Relaxed structures from a DFT study of the reaction GeH3SiH3(g) + H* → GeH3* + SiH4(g) (exchange with a surface group; the molecule's Ge atom gives one of its own H atoms to the leaving group, and takes the surface's) at a surface Ge atom next to Ge on H-covered Si(001)-2×1

They can include metastable forms, forms that only their symmetry keeps from distorting, and reference structures, such as a clean host or a free molecule. Many lattices were held, and may come from another functional. Learned potentials proposed many of the starting structures, and made any amorphous part.

A slab (3 Ge, 54 H and 111 Si atoms), relaxed in r2SCAN+rVV10 with the first 64 atoms held:
168
Lattice="15.3748 0 0 0 15.3748 0 0 0 27.5" pbc="T T F"
H 1.922 0.789 6
H 5.766 0.789 6
H 9.609 0.789 6
H 13.453 0.789 6
H 1.922 3.055 6
H 5.766 3.055 6
H 9.609 3.055 6
H 13.453 3.055 6
H 1.922 4.633 6
H 5.766 4.633 6
H 9.609 4.633 6
H 13.453 4.633 6
H 1.922 6.899 6
H 5.766 6.899 6
H 9.609 6.899 6
H 13.453 6.899 6
H 1.922 8.476 6
H 5.766 8.476 6
H 9.609 8.476 6
H 13.453 8.476 6
H 1.922 10.742 6
H 5.766 10.742 6
H 9.609 10.742 6
H 13.453 10.742 6
H 1.922 12.32 6
H 5.766 12.32 6
H 9.609 12.32 6
H 13.453 12.32 6
H 1.922 14.586 6
H 5.766 14.586 6
H 9.609 14.586 6
H 13.453 14.586 6
Si 1.922 1.922 6.968
Si 5.766 1.922 6.968
Si 9.609 1.922 6.968
Si 13.453 1.922 6.968
Si 1.922 5.766 6.968
Si 5.766 5.766 6.968
Si 9.609 5.766 6.968
Si 13.453 5.766 6.968
Si 1.922 9.609 6.968
Si 5.766 9.609 6.968
Si 9.609 9.609 6.968
Si 13.453 9.609 6.968
Si 1.922 13.453 6.968
Si 5.766 13.453 6.968
Si 9.609 13.453 6.968
Si 13.453 13.453 6.968
Si 0 1.922 8.327
Si 3.844 1.922 8.327
Si 7.687 1.922 8.327
Si 11.531 1.922 8.327
Si 0 5.766 8.327
Si 3.844 5.766 8.327
Si 7.687 5.766 8.327
Si 11.531 5.766 8.327
Si 0 9.609 8.327
Si 3.844 9.609 8.327
Si 7.687 9.609 8.327
Si 11.531 9.609 8.327
Si 0 13.453 8.327
Si 3.844 13.453 8.327
Si 7.687 13.453 8.327
Si 11.531 13.453 8.327
Si 3.877 0 9.682
Si 7.654 0 9.681
Si 11.566 0 9.68
Si 15.344 0 9.681
Si 3.877 3.843 9.682
Si 7.657 3.844 9.684
Si 11.564 3.844 9.683
Si 15.344 3.843 9.681
Si 3.878 7.687 9.684
Si 7.656 7.688 9.685
Si 11.563 7.688 9.684
Si 15.342 7.687 9.683
Si 3.877 11.532 9.681
Si 7.655 11.531 9.683
Si 11.563 11.531 9.682
Si 15.343 11.532 9.681
Si 9.61 -0.001 10.949
Si 1.923 0 10.955
Si 1.923 3.843 10.955
Si 9.61 3.846 10.958
Si 1.922 7.687 10.955
Si 9.609 7.69 10.96
Si 1.922 11.532 10.953
Si 9.609 11.531 10.956
Si 5.766 0.001 11.122
Si 13.456 -0.001 11.12
Si 5.766 3.843 11.122
Si 13.456 3.842 11.119
Si 5.768 7.688 11.126
Si 13.452 7.688 11.123
Si 5.765 11.533 11.121
Si 13.454 11.534 11.119
Si 1.925 1.922 12.269
Si 9.612 1.918 12.264
Si 1.924 5.765 12.269
Si 9.61 5.768 12.275
Si 1.922 9.61 12.267
Si 9.608 9.612 12.276
Si 1.924 13.453 12.268
Si 9.611 13.456 12.266
Si 5.768 1.922 12.524
Si 13.458 1.92 12.52
Si 5.765 5.763 12.525
Si 13.458 5.762 12.519
Si 5.764 9.614 12.524
Si 13.455 9.615 12.519
Si 5.767 13.454 12.523
Si 13.455 13.454 12.521
Si 0.112 1.921 13.762
Si 3.737 1.922 13.763
Si 7.802 1.914 13.759
Si 11.426 1.913 13.753
Si 7.795 5.745 13.763
Si 11.431 5.746 13.756
Si 0.111 5.764 13.761
Si 3.734 5.766 13.764
Si 0.109 9.611 13.759
Si 3.732 9.611 13.76
Si 7.792 9.635 13.763
Si 11.428 9.637 13.758
Si 0.111 13.453 13.76
Si 3.736 13.453 13.761
Si 7.8 13.462 13.76
Si 11.424 13.461 13.757
Si 0.721 -0.001 14.978
Si 3.128 0 14.979
Si 8.412 0.001 14.984
Si 10.819 0.001 14.982
Si 0.719 3.843 14.981
Si 3.127 3.844 14.982
Si 8.413 3.83 14.975
Si 10.825 3.829 14.971
Si 0.714 7.688 14.976
Si 3.121 7.69 14.977
Ge 8.368 7.691 15.034
Ge 10.86 7.692 15.027
Si 0.718 11.531 14.978
Si 3.125 11.532 14.979
Si 8.408 11.548 14.983
Si 10.816 11.548 14.981
H 11.397 3.829 16.349
H 3.66 -0.001 16.373
H 0.184 3.844 16.375
H 3.664 3.845 16.375
H 7.85 3.829 16.357
H 0.18 7.688 16.37
H 3.646 7.698 16.373
H 0.183 11.53 16.372
H 3.659 11.531 16.373
H 7.873 11.548 16.376
H 11.353 11.546 16.373
H 0.19 15.37 16.373
H 7.871 15.37 16.375
H 11.361 15.373 16.372
H 7.803 7.694 16.464
H 11.436 7.702 16.453
H 9.803 5.735 17.491
H 9.596 2.027 17.592
Si 10.03 2.757 18.81
Ge 9.327 5.016 18.753
H 7.804 5.107 18.803
H 11.508 2.682 18.916
H 9.429 2.097 19.996
H 9.889 5.767 19.962

A slab (3 Ge, 54 H and 111 Si atoms), relaxed in r2SCAN+rVV10 with the first 64 atoms held:
168
Lattice="15.3748 0 0 0 15.3748 0 0 0 27.5" pbc="T T F"
H 1.922 0.789 6
H 5.766 0.789 6
H 9.609 0.789 6
H 13.453 0.789 6
H 1.922 3.055 6
H 5.766 3.055 6
H 9.609 3.055 6
H 13.453 3.055 6
H 1.922 4.633 6
H 5.766 4.633 6
H 9.609 4.633 6
H 13.453 4.633 6
H 1.922 6.899 6
H 5.766 6.899 6
H 9.609 6.899 6
H 13.453 6.899 6
H 1.922 8.476 6
H 5.766 8.476 6
H 9.609 8.476 6
H 13.453 8.476 6
H 1.922 10.742 6
H 5.766 10.742 6
H 9.609 10.742 6
H 13.453 10.742 6
H 1.922 12.32 6
H 5.766 12.32 6
H 9.609 12.32 6
H 13.453 12.32 6
H 1.922 14.586 6
H 5.766 14.586 6
H 9.609 14.586 6
H 13.453 14.586 6
Si 1.922 1.922 6.968
Si 5.766 1.922 6.968
Si 9.609 1.922 6.968
Si 13.453 1.922 6.968
Si 1.922 5.766 6.968
Si 5.766 5.766 6.968
Si 9.609 5.766 6.968
Si 13.453 5.766 6.968
Si 1.922 9.609 6.968
Si 5.766 9.609 6.968
Si 9.609 9.609 6.968
Si 13.453 9.609 6.968
Si 1.922 13.453 6.968
Si 5.766 13.453 6.968
Si 9.609 13.453 6.968
Si 13.453 13.453 6.968
Si 0 1.922 8.327
Si 3.844 1.922 8.327
Si 7.687 1.922 8.327
Si 11.531 1.922 8.327
Si 0 5.766 8.327
Si 3.844 5.766 8.327
Si 7.687 5.766 8.327
Si 11.531 5.766 8.327
Si 0 9.609 8.327
Si 3.844 9.609 8.327
Si 7.687 9.609 8.327
Si 11.531 9.609 8.327
Si 0 13.453 8.327
Si 3.844 13.453 8.327
Si 7.687 13.453 8.327
Si 11.531 13.453 8.327
Si 3.875 -0.001 9.681
Si 7.654 0 9.681
Si 11.567 -0.001 9.679
Si 15.342 0 9.682
Si 3.874 3.843 9.681
Si 7.656 3.844 9.684
Si 11.564 3.845 9.683
Si 15.343 3.843 9.681
Si 3.876 7.687 9.685
Si 7.657 7.687 9.687
Si 11.56 7.686 9.688
Si 15.34 7.687 9.685
Si 3.875 11.532 9.68
Si 7.654 11.531 9.682
Si 11.564 11.531 9.681
Si 15.346 11.533 9.679
Si 9.612 15.372 10.946
Si 1.922 0.001 10.955
Si 1.921 3.844 10.955
Si 9.611 3.844 10.957
Si 1.921 7.687 10.956
Si 9.607 7.682 10.971
Si 1.923 11.532 10.955
Si 9.609 11.531 10.953
Si 13.453 0.002 11.122
Si 5.763 3.841 11.12
Si 13.454 3.842 11.12
Si 5.767 7.687 11.127
Si 13.45 7.686 11.128
Si 5.763 11.535 11.119
Si 13.458 11.538 11.114
Si 5.763 15.373 11.119
Si 1.921 1.922 12.269
Si 9.615 1.916 12.259
Si 1.921 5.765 12.27
Si 9.606 5.757 12.29
Si 1.923 9.61 12.268
Si 9.614 9.613 12.275
Si 1.921 13.454 12.268
Si 9.609 13.454 12.265
Si 5.762 1.918 12.518
Si 13.451 1.922 12.524
Si 5.756 5.76 12.523
Si 13.452 5.758 12.526
Si 5.756 9.615 12.521
Si 13.464 9.621 12.512
Si 5.764 13.454 12.524
Si 13.454 13.455 12.52
Si 7.799 1.91 13.738
Si 11.442 9.653 13.748
Si 0.108 1.923 13.76
Si 3.733 1.922 13.762
Si 11.419 1.923 13.762
Si 7.778 5.71 13.771
Si 11.426 5.73 13.775
Si 0.109 5.764 13.763
Si 3.729 5.765 13.767
Si 0.112 9.612 13.76
Si 3.73 9.61 13.766
Si 7.787 9.656 13.752
Si 0.108 13.454 13.761
Si 3.732 13.454 13.763
Si 7.798 13.46 13.758
Si 11.422 13.464 13.757
Si 0.716 0.001 14.979
Si 3.123 0.001 14.98
Si 8.405 0.004 14.972
Si 10.811 0.004 14.976
Si 0.717 3.843 14.981
Si 3.124 3.842 14.983
Si 8.393 3.801 14.998
Si 10.8 3.823 15.007
Si 0.715 7.688 14.979
Si 3.123 7.688 14.985
Ge 8.414 7.678 14.976
Ge 10.901 7.706 15.016
Si 0.716 11.533 14.98
Si 3.123 11.533 14.982
Si 8.411 11.552 14.988
Si 10.818 11.552 14.983
H 0.181 0 16.372
H 3.657 0.001 16.374
H 7.865 0.012 16.364
H 11.346 0.001 16.37
H 7.809 3.729 16.365
H 0.182 3.841 16.374
H 3.659 3.842 16.377
H 11.348 3.815 16.393
H 0.178 7.69 16.371
H 3.657 7.689 16.378
H 7.706 7.9 16.411
H 0.18 11.531 16.372
H 3.657 11.534 16.376
H 7.871 11.544 16.379
H 11.357 11.546 16.374
H 11.411 7.719 16.464
Ge 8.444 6.503 17.523
H 6.9 6.347 17.807
H 8.659 7.773 18.431
H 9.33 3.298 18.571
H 10.927 4.981 19.309
Si 9.645 4.307 19.606
H 8.549 5.318 19.672
H 9.72 3.65 20.934

A slab (3 Ge, 54 H and 111 Si atoms), relaxed in r2SCAN+rVV10 with the first 64 atoms held:
168
Lattice="15.3748 0 0 0 15.3748 0 0 0 27.5" pbc="T T F"
H 1.922 0.789 6
H 5.766 0.789 6
H 9.609 0.789 6
H 13.453 0.789 6
H 1.922 3.055 6
H 5.766 3.055 6
H 9.609 3.055 6
H 13.453 3.055 6
H 1.922 4.633 6
H 5.766 4.633 6
H 9.609 4.633 6
H 13.453 4.633 6
H 1.922 6.899 6
H 5.766 6.899 6
H 9.609 6.899 6
H 13.453 6.899 6
H 1.922 8.476 6
H 5.766 8.476 6
H 9.609 8.476 6
H 13.453 8.476 6
H 1.922 10.742 6
H 5.766 10.742 6
H 9.609 10.742 6
H 13.453 10.742 6
H 1.922 12.32 6
H 5.766 12.32 6
H 9.609 12.32 6
H 13.453 12.32 6
H 1.922 14.586 6
H 5.766 14.586 6
H 9.609 14.586 6
H 13.453 14.586 6
Si 1.922 1.922 6.968
Si 5.766 1.922 6.968
Si 9.609 1.922 6.968
Si 13.453 1.922 6.968
Si 1.922 5.766 6.968
Si 5.766 5.766 6.968
Si 9.609 5.766 6.968
Si 13.453 5.766 6.968
Si 1.922 9.609 6.968
Si 5.766 9.609 6.968
Si 9.609 9.609 6.968
Si 13.453 9.609 6.968
Si 1.922 13.453 6.968
Si 5.766 13.453 6.968
Si 9.609 13.453 6.968
Si 13.453 13.453 6.968
Si 0 1.922 8.327
Si 3.844 1.922 8.327
Si 7.687 1.922 8.327
Si 11.531 1.922 8.327
Si 0 5.766 8.327
Si 3.844 5.766 8.327
Si 7.687 5.766 8.327
Si 11.531 5.766 8.327
Si 0 9.609 8.327
Si 3.844 9.609 8.327
Si 7.687 9.609 8.327
Si 11.531 9.609 8.327
Si 0 13.453 8.327
Si 3.844 13.453 8.327
Si 7.687 13.453 8.327
Si 11.531 13.453 8.327
Si 3.875 0 9.682
Si 7.654 0 9.682
Si 11.566 0 9.681
Si 15.342 0.001 9.683
Si 3.873 3.843 9.681
Si 7.656 3.844 9.685
Si 11.562 3.844 9.684
Si 15.341 3.843 9.682
Si 3.875 7.687 9.683
Si 7.655 7.687 9.685
Si 11.561 7.686 9.686
Si 15.34 7.687 9.685
Si 3.874 11.532 9.679
Si 7.654 11.531 9.681
Si 11.566 11.531 9.68
Si 15.345 11.533 9.679
Si 9.611 11.532 10.949
Si 1.922 0 10.955
Si 9.611 0.002 10.95
Si 1.92 3.843 10.956
Si 9.609 3.845 10.961
Si 1.92 7.686 10.956
Si 9.607 7.686 10.964
Si 1.922 11.531 10.955
Si 5.764 0 11.12
Si 13.453 0.002 11.124
Si 5.762 3.839 11.119
Si 13.453 3.842 11.123
Si 5.765 7.688 11.123
Si 13.45 7.687 11.127
Si 5.762 11.535 11.117
Si 13.458 11.537 11.115
Si 1.922 1.921 12.269
Si 9.612 1.919 12.27
Si 1.918 5.764 12.27
Si 9.604 5.765 12.285
Si 1.923 9.609 12.268
Si 9.617 9.614 12.27
Si 1.922 13.453 12.269
Si 9.61 13.454 12.261
Si 5.764 1.919 12.522
Si 13.45 1.923 12.528
Si 5.749 5.761 12.517
Si 13.451 5.761 12.527
Si 5.755 9.615 12.516
Si 13.463 9.62 12.515
Si 5.764 13.453 12.521
Si 13.455 13.455 12.522
Si 7.788 9.653 13.74
Si 0.109 1.921 13.763
Si 3.734 1.922 13.763
Si 7.797 1.91 13.755
Si 11.419 1.923 13.772
Si 7.771 5.713 13.757
Si 11.422 5.74 13.771
Si 0.108 5.764 13.765
Si 3.727 5.764 13.767
Si 0.113 9.611 13.762
Si 3.731 9.609 13.765
Si 11.44 9.654 13.752
Si 0.11 13.453 13.762
Si 3.734 13.453 13.762
Si 7.798 13.457 13.752
Si 11.421 13.464 13.754
Si 0.719 0 14.981
Si 3.127 0 14.98
Si 10.811 -0.001 14.982
Si 0.718 3.842 14.983
Si 3.126 3.841 14.985
Si 8.394 3.816 14.993
Si 10.803 3.835 15.004
Si 0.717 7.688 14.98
Si 3.126 7.687 14.986
Ge 8.398 7.675 14.977
Ge 10.888 7.711 15.023
Si 0.719 11.532 14.981
Si 3.126 11.532 14.982
Si 8.407 11.548 14.982
Si 10.814 11.555 14.982
Si 8.404 15.368 14.978
H 7.532 8.047 16.348
H 0.185 -0.002 16.374
H 3.661 -0.001 16.374
H 0.182 3.841 16.376
H 3.661 3.842 16.378
H 7.818 3.794 16.366
H 11.348 3.846 16.391
H 0.18 7.69 16.373
H 3.66 7.689 16.378
H 0.183 11.53 16.374
H 3.662 11.532 16.375
H 7.864 11.536 16.372
H 11.352 11.55 16.374
H 7.853 15.35 16.364
H 11.354 15.356 16.372
H 11.389 7.714 16.473
H 9.638 1.854 17.476
H 6.526 6.519 17.5
Ge 8.091 6.72 17.474
H 8.122 8.023 18.361
H 7.501 2.077 18.582
Si 8.959 2.303 18.715
H 9.227 3.745 18.923
H 9.479 1.523 19.862

A slab (3 Ge, 54 H and 111 Si atoms), relaxed in r2SCAN+rVV10 with the first 64 atoms held:
168
Lattice="15.3748 0 0 0 15.3748 0 0 0 27.5" pbc="T T F"
H 1.922 0.789 6
H 5.766 0.789 6
H 9.609 0.789 6
H 13.453 0.789 6
H 1.922 3.055 6
H 5.766 3.055 6
H 9.609 3.055 6
H 13.453 3.055 6
H 1.922 4.633 6
H 5.766 4.633 6
H 9.609 4.633 6
H 13.453 4.633 6
H 1.922 6.899 6
H 5.766 6.899 6
H 9.609 6.899 6
H 13.453 6.899 6
H 1.922 8.476 6
H 5.766 8.476 6
H 9.609 8.476 6
H 13.453 8.476 6
H 1.922 10.742 6
H 5.766 10.742 6
H 9.609 10.742 6
H 13.453 10.742 6
H 1.922 12.32 6
H 5.766 12.32 6
H 9.609 12.32 6
H 13.453 12.32 6
H 1.922 14.586 6
H 5.766 14.586 6
H 9.609 14.586 6
H 13.453 14.586 6
Si 1.922 1.922 6.968
Si 5.766 1.922 6.968
Si 9.609 1.922 6.968
Si 13.453 1.922 6.968
Si 1.922 5.766 6.968
Si 5.766 5.766 6.968
Si 9.609 5.766 6.968
Si 13.453 5.766 6.968
Si 1.922 9.609 6.968
Si 5.766 9.609 6.968
Si 9.609 9.609 6.968
Si 13.453 9.609 6.968
Si 1.922 13.453 6.968
Si 5.766 13.453 6.968
Si 9.609 13.453 6.968
Si 13.453 13.453 6.968
Si 0 1.922 8.327
Si 3.844 1.922 8.327
Si 7.687 1.922 8.327
Si 11.531 1.922 8.327
Si 0 5.766 8.327
Si 3.844 5.766 8.327
Si 7.687 5.766 8.327
Si 11.531 5.766 8.327
Si 0 9.609 8.327
Si 3.844 9.609 8.327
Si 7.687 9.609 8.327
Si 11.531 9.609 8.327
Si 0 13.453 8.327
Si 3.844 13.453 8.327
Si 7.687 13.453 8.327
Si 11.531 13.453 8.327
Si 3.876 0 9.682
Si 7.654 0 9.682
Si 11.564 0 9.682
Si 15.342 0 9.683
Si 3.876 3.843 9.681
Si 7.655 3.843 9.683
Si 11.563 3.843 9.683
Si 15.343 3.843 9.681
Si 3.877 7.687 9.684
Si 7.656 7.688 9.685
Si 11.561 7.687 9.685
Si 15.341 7.688 9.684
Si 3.876 11.531 9.682
Si 7.655 11.531 9.683
Si 11.563 11.531 9.682
Si 15.343 11.532 9.682
Si 1.922 0 10.955
Si 9.609 -0.001 10.953
Si 1.922 3.844 10.954
Si 9.609 3.843 10.958
Si 1.922 7.688 10.955
Si 9.609 7.688 10.961
Si 1.922 11.531 10.954
Si 9.609 11.527 10.957
Si 5.765 -0.001 11.122
Si 13.453 0 11.123
Si 5.765 3.841 11.121
Si 13.454 3.84 11.12
Si 5.767 7.688 11.125
Si 13.451 7.687 11.124
Si 5.765 11.53 11.122
Si 13.453 11.533 11.12
Si 1.922 1.922 12.269
Si 9.609 1.918 12.27
Si 1.922 5.766 12.268
Si 9.609 5.765 12.274
Si 1.922 9.61 12.269
Si 9.608 9.608 12.279
Si 1.921 13.453 12.268
Si 9.609 13.451 12.265
Si 5.765 1.92 12.523
Si 13.452 1.921 12.525
Si 5.763 5.762 12.522
Si 13.456 5.76 12.519
Si 5.765 9.611 12.526
Si 13.453 9.613 12.522
Si 5.764 13.452 12.522
Si 13.452 13.453 12.522
Si 0.11 1.922 13.762
Si 3.734 1.922 13.761
Si 7.796 1.912 13.763
Si 11.421 1.913 13.765
Si 7.791 5.744 13.758
Si 11.427 5.737 13.755
Si 0.109 5.764 13.76
Si 3.733 5.766 13.762
Si 0.108 9.611 13.76
Si 3.733 9.609 13.763
Si 7.793 9.624 13.766
Si 11.426 9.633 13.764
Si 0.109 13.454 13.761
Si 3.734 13.453 13.762
Si 7.797 13.455 13.756
Si 11.42 13.456 13.758
Si 0.718 0 14.979
Si 3.126 0 14.979
Si 0.719 3.844 14.98
Si 3.127 3.843 14.98
Si 8.404 3.832 14.979
Si 10.814 3.832 14.983
Si 0.714 7.688 14.976
Si 3.12 7.687 14.979
Ge 10.851 7.68 15.021
Si 0.717 11.532 14.979
Si 3.124 11.531 14.98
Si 8.402 11.542 14.983
Si 10.81 11.544 14.985
Si 8.404 15.368 14.982
Si 10.812 15.368 14.983
Ge 8.355 7.68 15.053
H 0.184 0 16.373
H 3.66 0.001 16.373
H 0.185 3.844 16.374
H 3.662 3.844 16.374
H 7.851 3.844 16.365
H 11.363 3.849 16.37
H 0.18 7.687 16.37
H 3.643 7.685 16.376
H 0.182 11.531 16.373
H 3.658 11.532 16.374
H 7.864 11.544 16.376
H 11.347 11.546 16.378
H 7.858 15.354 16.371
H 11.355 15.358 16.372
H 11.409 7.679 16.456
Ge 7.546 7.69 17.33
H 6.068 8.082 17.362
H 9.643 1.872 17.473
H 7.709 6.311 17.966
H 8.342 8.708 18.145
Si 9.183 2.521 18.724
H 9.553 3.954 18.697
H 7.713 2.386 18.836
H 9.832 1.86 19.881

A slab (3 Ge, 54 H and 111 Si atoms), relaxed in r2SCAN+rVV10 with the first 64 atoms held:
168
Lattice="15.3748 0 0 0 15.3748 0 0 0 27.5" pbc="T T F"
H 1.922 0.789 6
H 5.766 0.789 6
H 9.609 0.789 6
H 13.453 0.789 6
H 1.922 3.055 6
H 5.766 3.055 6
H 9.609 3.055 6
H 13.453 3.055 6
H 1.922 4.633 6
H 5.766 4.633 6
H 9.609 4.633 6
H 13.453 4.633 6
H 1.922 6.899 6
H 5.766 6.899 6
H 9.609 6.899 6
H 13.453 6.899 6
H 1.922 8.476 6
H 5.766 8.476 6
H 9.609 8.476 6
H 13.453 8.476 6
H 1.922 10.742 6
H 5.766 10.742 6
H 9.609 10.742 6
H 13.453 10.742 6
H 1.922 12.32 6
H 5.766 12.32 6
H 9.609 12.32 6
H 13.453 12.32 6
H 1.922 14.586 6
H 5.766 14.586 6
H 9.609 14.586 6
H 13.453 14.586 6
Si 1.922 1.922 6.968
Si 5.766 1.922 6.968
Si 9.609 1.922 6.968
Si 13.453 1.922 6.968
Si 1.922 5.766 6.968
Si 5.766 5.766 6.968
Si 9.609 5.766 6.968
Si 13.453 5.766 6.968
Si 1.922 9.609 6.968
Si 5.766 9.609 6.968
Si 9.609 9.609 6.968
Si 13.453 9.609 6.968
Si 1.922 13.453 6.968
Si 5.766 13.453 6.968
Si 9.609 13.453 6.968
Si 13.453 13.453 6.968
Si 0 1.922 8.327
Si 3.844 1.922 8.327
Si 7.687 1.922 8.327
Si 11.531 1.922 8.327
Si 0 5.766 8.327
Si 3.844 5.766 8.327
Si 7.687 5.766 8.327
Si 11.531 5.766 8.327
Si 0 9.609 8.327
Si 3.844 9.609 8.327
Si 7.687 9.609 8.327
Si 11.531 9.609 8.327
Si 0 13.453 8.327
Si 3.844 13.453 8.327
Si 7.687 13.453 8.327
Si 11.531 13.453 8.327
Si 3.876 0 9.683
Si 7.653 0 9.682
Si 11.564 0 9.681
Si 15.343 0 9.682
Si 3.877 3.843 9.682
Si 7.654 3.844 9.684
Si 11.562 3.842 9.68
Si 15.345 3.842 9.679
Si 3.878 7.687 9.685
Si 7.656 7.687 9.687
Si 11.56 7.687 9.685
Si 15.343 7.687 9.684
Si 3.877 11.531 9.682
Si 7.654 11.531 9.683
Si 11.562 11.532 9.68
Si 15.345 11.533 9.679
Si 1.922 0 10.955
Si 9.609 -0.001 10.952
Si 1.923 3.843 10.954
Si 9.609 3.843 10.954
Si 1.923 7.687 10.957
Si 9.609 7.687 10.965
Si 1.923 11.533 10.954
Si 9.609 11.532 10.954
Si 5.765 0 11.124
Si 13.454 0 11.12
Si 5.764 3.844 11.125
Si 13.455 3.836 11.111
Si 5.767 7.687 11.13
Si 13.451 7.688 11.121
Si 5.764 11.53 11.125
Si 13.455 11.539 11.111
Si 1.921 1.922 12.268
Si 9.609 1.92 12.266
Si 1.923 5.763 12.269
Si 9.609 5.76 12.276
Si 1.923 9.612 12.268
Si 9.609 9.614 12.274
Si 1.922 13.453 12.269
Si 9.609 13.454 12.267
Si 5.764 1.922 12.525
Si 13.453 1.92 12.52
Si 5.763 5.764 12.532
Si 13.457 5.753 12.506
Si 5.763 9.61 12.531
Si 13.457 9.622 12.506
Si 5.764 13.453 12.525
Si 13.453 13.454 12.521
Si 11.439 5.728 13.745
Si 11.438 9.646 13.745
Si 0.108 1.921 13.76
Si 3.732 1.922 13.763
Si 7.798 1.916 13.76
Si 11.422 1.915 13.757
Si 7.795 5.736 13.768
Si 0.102 5.757 13.75
Si 3.73 5.763 13.772
Si 0.102 9.618 13.75
Si 3.729 9.612 13.77
Si 7.795 9.637 13.766
Si 0.108 13.454 13.761
Si 3.732 13.452 13.764
Si 7.797 13.458 13.761
Si 11.422 13.46 13.758
Si 0.716 0 14.979
Si 3.124 0 14.981
Si 8.406 -0.001 14.98
Si 10.813 0 14.979
Si 0.712 3.842 14.978
Si 3.119 3.84 14.986
Si 8.411 3.825 14.988
Si 10.819 3.828 14.981
Si 0.683 7.687 14.959
Si 3.081 7.688 14.963
Ge 8.416 7.687 15
Ge 10.898 7.687 14.993
Si 0.713 11.532 14.979
Si 3.12 11.533 14.986
Si 8.409 11.547 14.988
Si 10.817 11.546 14.982
H 5.746 5.891 16.287
H 0.181 0 16.373
H 3.657 0.001 16.375
H 7.871 0 16.373
H 11.35 0.001 16.371
H 0.174 3.845 16.371
H 3.646 3.831 16.381
H 7.882 3.818 16.383
H 11.36 3.832 16.372
H 0.158 7.688 16.356
H 3.546 7.69 16.381
H 11.443 7.688 16.431
H 5.739 9.338 16.35
H 0.175 11.528 16.371
H 3.65 11.538 16.381
H 7.877 11.549 16.382
H 11.358 11.542 16.373
H 7.936 7.691 16.462
Ge 5.732 6.428 17.722
Si 5.724 8.805 17.738
H 4.487 5.869 18.411
H 6.966 5.873 18.434
H 4.505 9.308 18.42
H 6.92 9.321 18.451
